Relaxed point defects in Hf11N12 (P-1)

Each is one defect in a periodic cell, named by the atoms that it adds and removes. Nearby atoms may have rearranged, and its site needn't be the most stable one. Unless it was free, the lattice is the bulk crystal's, which may come from another functional.

One interstitial Br atom (BrHf44N48), relaxed in r2SCAN with the lattice free:
93
Lattice="1.6134 -7.9732 6.7868 -8.0109 -1.5735 6.7945 -0.0058 -3.2307 -13.5944" pbc="T T T"
N 0 -3.219 -11.318
N -1.602 -4.822 -9.12
Hf 0.021 -6.38 -9.038
Hf 0.008 -3.253 -9.029
N 0.22 -9.341 -6.781
Hf -1.59 -8.13 -6.819
N -3.11 -6.454 -6.82
N -0.072 -6.428 -6.842
Hf -1.6 -4.811 -6.793
N -0.108 -3.171 -6.803
N -3.133 -3.148 -6.755
Hf -6.388 -6.366 -4.66
Hf -3.17 -9.625 -4.6
Hf -0.002 -9.588 -4.595
Hf -3.224 -6.36 -4.616
Hf 0.031 -6.35 -4.647
Hf -3.216 -3.215 -4.587
Hf 0.015 -3.244 -4.588
N -4.799 -7.995 -4.529
N -1.59 -7.978 -4.548
N -1.603 -4.795 -4.513
N -4.803 -4.791 -4.444
N -1.635 -11.154 -4.246
N -6.41 -6.392 -2.39
N 0.012 -6.4 -2.39
N -6.404 -9.576 -2.293
N -3.206 -9.579 -2.285
N 0.008 -9.592 -2.294
N -3.196 -6.389 -2.318
N -6.42 -3.206 -2.306
N -3.202 -3.203 -2.282
N 0.021 -3.228 -2.307
Hf -4.775 -11.212 -2.206
Hf -1.578 -7.975 -2.236
Hf -4.81 -7.936 -2.235
Hf -4.826 -4.833 -2.187
Hf -1.567 -4.838 -2.237
Hf -1.663 -1.529 -2.15
Hf -1.625 -11.234 -2.143
N -1.666 -8.044 -0.07
N -4.873 -11.121 -0.014
Hf -3.195 -9.709 -0.01
Hf 0.016 -9.454 -0.039
Hf -6.381 -9.375 -0.026
N -4.684 -8.013 -0.031
Hf -3.194 -6.371 -0.033
N -1.693 -4.765 -0.016
N -4.705 -4.726 0.007
Hf 0.059 -3.51 -0.008
Hf -6.429 -3.373 -0.02
Hf -3.184 -2.991 -0.021
N -1.165 -1.953 -0.024
Hf -0.013 -0.009 -0.007
Hf -1.552 -7.923 2.096
Hf -1.658 -1.511 2.111
Hf -4.775 -11.213 2.174
N -3.203 -9.581 2.238
Hf -4.804 -7.938 2.18
Hf -4.816 -4.802 2.185
Hf -1.566 -4.826 2.204
Hf -4.809 -1.55 2.18
N -6.392 -9.558 2.259
N 0.018 -9.591 2.278
N -6.393 -6.367 2.348
N -3.197 -6.367 2.256
N -6.408 -3.191 2.263
N -3.198 -3.184 2.263
N 0.024 -3.207 2.269
N 0.03 -6.367 2.356
N -1.652 -7.972 4.193
N -4.823 -1.604 4.421
Hf -3.208 -9.561 4.528
N -4.791 -7.981 4.482
N -4.794 -4.778 4.496
N -1.588 -4.762 4.494
Hf -6.432 -9.54 4.575
Hf -6.38 -6.437 4.59
Hf -3.16 -6.398 4.572
Hf -0.014 -6.409 4.619
Hf -6.393 -3.169 4.599
Hf -3.214 -3.143 4.578
N -3.438 -9.755 6.748
N -6.336 -9.625 6.773
Br -1.265 -8.232 6.767
Hf -4.791 -7.993 6.779
N -6.245 -6.366 6.804
N -3.324 -6.25 6.785
Hf -4.791 -4.63 6.782
N -6.439 -3.221 6.76
Hf -6.425 -9.544 8.975
Hf -6.373 -6.41 9.017
N -4.788 -7.971 9.079
N -6.392 -9.557 11.287
